Relaxed structures from a DFT study of CH3CCHC(CH3)O adsorbed on Al/Ir-terminated IrAl(110)

They can include metastable forms and reference structures, such as a clean host or a free molecule. Learned potentials proposed many of the starting structures, and made any amorphous part.

A slab (Al32C5H7Ir32O), relaxed in rev-vdW-DF2 with the first 32 atoms held:
77
Lattice="10.4141 0 0 -3.4714 9.8185 0 0 0 25" pbc="T T F"
Ir 0.868 1.227 6
Al 3.471 1.227 6
Ir 6.075 1.227 6
Al 8.678 1.227 6
Al 0 3.682 6
Ir 2.603 3.682 6
Al 5.207 3.682 6
Ir 7.81 3.682 6
Ir -0.868 6.136 6
Al 1.736 6.136 6
Ir 4.339 6.136 6
Al 6.943 6.136 6
Al -1.736 8.591 6
Ir 0.868 8.591 6
Al 3.471 8.591 6
Ir 6.075 8.591 6
Al 0 0 8.126
Ir 2.603 0 8.126
Al 5.207 0 8.126
Ir 7.81 0 8.126
Ir -0.868 2.455 8.126
Al 1.736 2.455 8.126
Ir 4.339 2.455 8.126
Al 6.943 2.455 8.126
Al -1.736 4.909 8.126
Ir 0.868 4.909 8.126
Al 3.471 4.909 8.126
Ir 6.075 4.909 8.126
Ir -2.603 7.364 8.126
Al 0 7.364 8.126
Ir 2.603 7.364 8.126
Al 5.207 7.364 8.126
Ir 0.875 1.23 10.189
Ir 6.066 1.227 10.191
Al 8.674 1.218 10.242
Ir 2.609 3.68 10.191
Al 1.728 6.143 10.237
Ir 4.361 6.115 10.211
Ir -0.91 6.167 10.223
Ir 0.866 8.598 10.199
Ir 6.126 8.564 10.21
Al 3.469 1.229 10.254
Al -0.009 3.699 10.279
Al 5.195 3.676 10.304
Ir 7.781 3.706 10.254
Al 6.937 6.108 10.314
Al -1.712 8.614 10.288
Al 3.474 8.593 10.274
Ir 9.547 2.404 12.242
Ir 2.627 0.044 12.29
Ir 7.825 0.02 12.267
Ir 4.301 2.408 12.285
Ir 0.905 4.953 12.251
Ir 2.568 7.34 12.265
Al 6.902 2.434 12.418
Ir 7.762 7.322 12.412
Al 5.097 7.405 12.41
Al 0.021 0.011 12.468
Al 1.711 2.487 12.522
Al 3.477 4.886 12.506
Ir 6.057 4.957 12.46
Al -0.022 7.382 12.496
Al 1.758 9.793 12.54
Al -1.575 4.88 12.732
C 7.22 7.082 14.257
O 8.352 4.492 14.441
C 6.373 5.9 14.453
C 7.013 4.594 14.558
H 5.478 6.024 15.081
H 6.72 2.552 15.212
H -2.33 8.81 15.243
H 5.299 3.612 15.469
C 6.395 3.57 15.479
C 7.556 7.876 15.474
H -2.197 7.251 16.108
H 6.654 8.087 16.077
H 6.765 3.768 16.5

A slab (Al32C5H7Ir32O), relaxed in rev-vdW-DF2 with the first 32 atoms held:
77
Lattice="10.4141 0 0 -3.4714 9.8185 0 0 0 25" pbc="T T F"
Ir 0.868 1.227 6
Al 3.471 1.227 6
Ir 6.075 1.227 6
Al 8.678 1.227 6
Al 0 3.682 6
Ir 2.603 3.682 6
Al 5.207 3.682 6
Ir 7.81 3.682 6
Ir -0.868 6.136 6
Al 1.736 6.136 6
Ir 4.339 6.136 6
Al 6.943 6.136 6
Al -1.736 8.591 6
Ir 0.868 8.591 6
Al 3.471 8.591 6
Ir 6.075 8.591 6
Al 0 0 8.126
Ir 2.603 0 8.126
Al 5.207 0 8.126
Ir 7.81 0 8.126
Ir -0.868 2.455 8.126
Al 1.736 2.455 8.126
Ir 4.339 2.455 8.126
Al 6.943 2.455 8.126
Al -1.736 4.909 8.126
Ir 0.868 4.909 8.126
Al 3.471 4.909 8.126
Ir 6.075 4.909 8.126
Ir -2.603 7.364 8.126
Al 0 7.364 8.126
Ir 2.603 7.364 8.126
Al 5.207 7.364 8.126
Ir 0.87 1.221 10.199
Ir 6.024 1.255 10.21
Al 0.007 3.675 10.237
Ir 2.646 3.651 10.223
Ir 7.788 3.704 10.211
Ir -0.873 6.138 10.191
Ir 0.861 8.588 10.189
Al 3.476 8.6 10.242
Ir 6.084 8.591 10.191
Al 3.447 1.204 10.289
Al 8.676 1.226 10.274
Al 5.213 3.71 10.314
Al 1.744 6.119 10.279
Ir 4.369 6.112 10.254
Al 6.955 6.143 10.304
Al -1.733 8.59 10.254
Ir 0.83 4.865 12.25
Ir 2.602 7.413 12.242
Ir -0.833 2.478 12.265
Ir -2.565 7.411 12.285
Ir -0.891 9.774 12.29
Ir 4.325 9.798 12.267
Al 7.053 2.413 12.41
Ir 4.389 2.496 12.412
Al 5.248 7.384 12.417
Al 10.392 0.025 12.54
Al 1.758 2.436 12.496
Al -1.741 4.932 12.506
Ir 6.094 4.862 12.46
Al 0.024 7.331 12.522
Al 1.715 9.807 12.467
Al 3.311 4.937 12.729
C 4.936 2.735 14.257
O 3.795 5.327 14.439
C 5.777 3.921 14.453
C 5.134 5.226 14.556
H 6.67 3.802 15.084
H 4.094 0.996 15.242
H 5.421 7.268 15.215
C 4.614 1.935 15.472
H 6.846 6.214 15.468
C 5.749 6.251 15.479
H 5.521 1.731 16.07
H 3.95 2.55 16.111
H 5.38 6.049 16.5

A slab (Al32C5H7Ir32O), relaxed in rev-vdW-DF2 with the first 32 atoms held:
77
Lattice="10.4141 0 0 -3.4714 9.8185 0 0 0 25" pbc="T T F"
Ir 0.868 1.227 6
Al 3.471 1.227 6
Ir 6.075 1.227 6
Al 8.678 1.227 6
Al 0 3.682 6
Ir 2.603 3.682 6
Al 5.207 3.682 6
Ir 7.81 3.682 6
Ir -0.868 6.136 6
Al 1.736 6.136 6
Ir 4.339 6.136 6
Al 6.943 6.136 6
Al -1.736 8.591 6
Ir 0.868 8.591 6
Al 3.471 8.591 6
Ir 6.075 8.591 6
Al 0 0 8.126
Ir 2.603 0 8.126
Al 5.207 0 8.126
Ir 7.81 0 8.126
Ir -0.868 2.455 8.126
Al 1.736 2.455 8.126
Ir 4.339 2.455 8.126
Al 6.943 2.455 8.126
Al -1.736 4.909 8.126
Ir 0.868 4.909 8.126
Al 3.471 4.909 8.126
Ir 6.075 4.909 8.126
Ir -2.603 7.364 8.126
Al 0 7.364 8.126
Ir 2.603 7.364 8.126
Al 5.207 7.364 8.126
Ir 0.856 1.227 10.196
Ir 2.621 3.666 10.225
Ir 7.778 3.71 10.214
Ir -0.87 6.142 10.196
Ir 4.369 6.125 10.209
Ir 0.868 8.59 10.198
Ir 6.085 8.591 10.187
Al 3.44 1.196 10.256
Al 8.661 1.24 10.267
Ir 6.021 1.264 10.264
Al -0.008 3.687 10.264
Al 5.216 3.703 10.278
Al 1.739 6.134 10.274
Al 6.952 6.151 10.298
Al -1.736 8.59 10.255
Al 3.467 8.597 10.254
Ir 4.361 9.791 12.246
Ir 4.203 2.533 12.31
Ir 9.531 2.474 12.274
Ir 0.839 4.92 12.276
Ir -2.575 7.401 12.28
Ir 2.611 7.376 12.272
Ir -0.878 9.792 12.263
Ir 6.041 4.865 12.408
Al -0.008 0.021 12.532
Al 1.664 2.454 12.488
Al 8.663 4.92 12.496
Al 3.416 4.968 12.508
Al 0.018 7.367 12.545
Al 5.22 7.369 12.461
Al 1.745 9.782 12.531
Al 6.996 2.438 12.589
O 5.564 1.676 13.791
C 4.577 2.476 14.464
C 5.758 4.732 14.454
H 3.365 0.716 14.86
C 5.073 3.718 15.058
H 7.324 6.047 15.176
H 5.731 6.784 15.155
C 3.687 1.645 15.353
C 6.259 5.834 15.356
H 2.79 2.217 15.63
H 4.866 3.799 16.135
H 4.233 1.393 16.279
H 6.117 5.585 16.421

A slab (Al32C5H7Ir32O), relaxed in rev-vdW-DF2 with the first 32 atoms held:
77
Lattice="10.4141 0 0 -3.4714 9.8185 0 0 0 25" pbc="T T F"
Ir 0.868 1.227 6
Al 3.471 1.227 6
Ir 6.075 1.227 6
Al 8.678 1.227 6
Al 0 3.682 6
Ir 2.603 3.682 6
Al 5.207 3.682 6
Ir 7.81 3.682 6
Ir -0.868 6.136 6
Al 1.736 6.136 6
Ir 4.339 6.136 6
Al 6.943 6.136 6
Al -1.736 8.591 6
Ir 0.868 8.591 6
Al 3.471 8.591 6
Ir 6.075 8.591 6
Al 0 0 8.126
Ir 2.603 0 8.126
Al 5.207 0 8.126
Ir 7.81 0 8.126
Ir -0.868 2.455 8.126
Al 1.736 2.455 8.126
Ir 4.339 2.455 8.126
Al 6.943 2.455 8.126
Al -1.736 4.909 8.126
Ir 0.868 4.909 8.126
Al 3.471 4.909 8.126
Ir 6.075 4.909 8.126
Ir -2.603 7.364 8.126
Al 0 7.364 8.126
Ir 2.603 7.364 8.126
Al 5.207 7.364 8.126
Ir 0.859 1.227 10.191
Al 3.467 1.218 10.242
Ir 6.082 1.23 10.189
Ir 7.816 3.68 10.191
Ir -0.846 6.115 10.211
Al 6.936 6.143 10.237
Ir 4.297 6.167 10.223
Ir 0.919 8.563 10.21
Ir 6.073 8.598 10.199
Al 8.676 1.228 10.254
Al -0.012 3.676 10.304
Ir 2.574 3.706 10.254
Al 5.198 3.699 10.279
Al 1.73 6.108 10.314
Al -1.733 8.593 10.274
Al 3.495 8.614 10.288
Ir 4.341 2.405 12.242
Ir 6.113 4.953 12.25
Ir 2.618 0.02 12.267
Ir 7.833 0.044 12.29
Ir 9.508 2.408 12.285
Ir 7.776 7.34 12.265
Al 1.695 2.434 12.417
Ir 2.554 7.322 12.411
Al -0.11 7.405 12.41
Al 5.228 0.011 12.467
Al 6.918 2.487 12.522
Al 8.684 4.886 12.506
Ir 0.849 4.956 12.46
Al 5.185 7.382 12.496
Al -3.449 9.793 12.54
Al 3.632 4.881 12.73
C 2.006 7.084 14.256
O 3.147 4.491 14.438
C 1.165 5.898 14.453
C 1.807 4.592 14.555
H 0.272 6.017 15.083
H 1.52 2.55 15.213
H 2.847 8.823 15.242
H 0.095 3.604 15.465
C 1.192 3.567 15.477
C 2.333 7.882 15.472
H 3.005 7.267 16.104
H 1.43 8.079 16.078
H 1.56 3.769 16.498

A slab (Al32C5H7Ir32O), relaxed in rev-vdW-DF2 with the first 32 atoms held:
77
Lattice="10.4141 0 0 -3.4714 9.8185 0 0 0 25" pbc="T T F"
Ir 0.868 1.227 6
Al 3.471 1.227 6
Ir 6.075 1.227 6
Al 8.678 1.227 6
Al 0 3.682 6
Ir 2.603 3.682 6
Al 5.207 3.682 6
Ir 7.81 3.682 6
Ir -0.868 6.136 6
Al 1.736 6.136 6
Ir 4.339 6.136 6
Al 6.943 6.136 6
Al -1.736 8.591 6
Ir 0.868 8.591 6
Al 3.471 8.591 6
Ir 6.075 8.591 6
Al 0 0 8.126
Ir 2.603 0 8.126
Al 5.207 0 8.126
Ir 7.81 0 8.126
Ir -0.868 2.455 8.126
Al 1.736 2.455 8.126
Ir 4.339 2.455 8.126
Al 6.943 2.455 8.126
Al -1.736 4.909 8.126
Ir 0.868 4.909 8.126
Al 3.471 4.909 8.126
Ir 6.075 4.909 8.126
Ir -2.603 7.364 8.126
Al 0 7.364 8.126
Ir 2.603 7.364 8.126
Al 5.207 7.364 8.126
Ir 0.866 1.22 10.206
Ir 6.03 1.261 10.224
Ir 2.642 3.658 10.214
Ir 7.807 3.688 10.198
Ir -0.872 6.134 10.188
Ir 4.348 6.137 10.19
Ir 6.065 8.592 10.194
Al 3.468 1.231 10.29
Al 8.668 1.23 10.265
Al 0.003 3.679 10.273
Al 5.213 3.698 10.303
Al 1.735 6.133 10.252
Al 6.947 6.147 10.255
Al -1.752 8.583 10.269
Ir 0.852 8.61 10.253
Al 3.465 8.603 10.269
Ir 7.79 0.025 12.274
Ir 2.47 0.083 12.267
Ir 9.517 2.461 12.279
Ir 0.869 4.916 12.266
Ir 6.108 4.968 12.275
Ir 2.603 7.345 12.252
Ir 7.802 7.351 12.276
Al 3.469 4.938 12.447
Al 5.242 0 12.548
Al 1.679 2.502 12.5
Ir 4.304 2.462 12.46
Al 6.942 2.474 12.471
Al -1.72 4.916 12.547
Al -0.029 7.316 12.458
Al 5.196 7.401 12.533
Al 6.882 9.804 12.53
O 0.504 9.28 13.907
C 4.332 2.401 14.476
H 5.602 4.152 14.785
C 3.579 0.05 15.046
C 3.842 1.379 15.324
C 4.763 3.621 15.263
H 3.927 4.348 15.295
H -1.383 8.424 15.509
C -0.54 8.932 16.007
H 5.025 3.374 16.306
H 0.174 8.145 16.304
H 3.64 1.66 16.365
H -0.904 9.453 16.901
